Relaxed crystal structures

BSe (R-3m), relaxed in r2SCAN+rVV10:
{"group": "R-3m", "cell": {"a": 3.255, "c": 21.234}, "sites": [["B", "6c", 0, 0, 0.0396], ["Se", "6c", 0, 0, 0.2504]]}

B7Se3 (C2/m), relaxed in r2SCAN+rVV10:
{"group": "C2/m", "cell": {"a": 9.856, "b": 6.478, "c": 8.828, "beta": 89.66}, "sites": [["B", "4i", 0.1136, 0, 0.1572], ["B", "8j", 0.9475, 0.1377, 0.1548], ["B", "4i", 0.8372, 0, 0.0354], ["B", "8j", 0.0807, 0.2245, 0.037], ["B", "4i", 0.2598, 0, 0.2658], ["Se", "4i", 0.6531, 0, 0.1236], ["Se", "8j", 0.3666, 0.2419, 0.3423]]}

B14Se5 (Cm), relaxed in r2SCAN+rVV10:
{"group": "Cm", "cell": {"a": 7.229, "b": 9.418, "c": 7.21, "beta": 93.83}, "sites": [["B", "2a", 0.0071, 0, 0.2483], ["B", "2a", 1.008, 0, 0.7686], ["B", "2a", 0.2206, 0, 0.9053], ["B", "2a", 0.7933, 0, 0.1081], ["B", "2a", 0.4574, 0, 0.897], ["B", "2a", 0.5565, 0, 0.119], ["B", "4b", 0.0678, 0.1523, 0.9057], ["B", "4b", 0.9459, 0.1522, 0.1131], ["B", "4b", 0.1739, 0.0924, 0.1197], ["B", "4b", 0.8402, 0.0924, 0.9], ["Se", "4b", 0.1071, 0.3323, 0.7623], ["Se", "4b", 0.907, 0.3336, 0.2564], ["Se", "2a", 0.9067, 0, 0.5018]]}

B3Se (P-3m1), relaxed in r2SCAN+rVV10:
{"group": "P-3m1", "cell": {"a": 4.724, "c": 5.629}, "sites": [["B", "6i", 0.1198, 0.8802, 0.125], ["Se", "2d", "1/3", "2/3", 0.2995]]}

B14Se5 (Cmcm), relaxed in r2SCAN+rVV10:
{"group": "Cmcm", "cell": {"a": 9.42, "b": 7.212, "c": 14.387}, "sites": [["B", "8f", 0, 0.9814, 0.1205], ["B", "8f", 0, 0.2202, 0.9513], ["B", "8f", 0, 0.4577, 0.9448], ["B", "16h", 0.1522, 0.0685, 0.9486], ["B", "16h", 0.0922, 0.1586, 0.0566], ["Se", "16h", 0.3333, 0.1155, 0.8768], ["Se", "4c", 0, 0.8707, 0.25]]}

B14Se5 (P21/m), relaxed in r2SCAN+rVV10:
{"group": "P2_1/m", "cell": {"a": 7.227, "b": 9.418, "c": 7.205, "beta": 93.6}, "sites": [["B", "2e", 0.25, 0.25, 0.2362], ["B", "2e", 0.2525, 0.25, 0.7564], ["B", "2e", 0.4652, 0.25, 0.8942], ["B", "2e", 0.0372, 0.25, 0.0972], ["B", "2e", 0.702, 0.25, 0.8888], ["B", "2e", 0.8003, 0.25, 0.1109], ["B", "4f", 0.3122, 0.4021, 0.8928], ["B", "4f", 0.1895, 0.4025, 0.1005], ["B", "4f", 0.4172, 0.3425, 0.1081], ["B", "4f", 0.0842, 0.3424, 0.8886], ["Se", "4f", 0.3519, 0.5837, 0.7512], ["Se", "4f", 0.1498, 0.5823, 0.2455], ["Se", "2e", 0.15, 0.25, 0.4903]]}
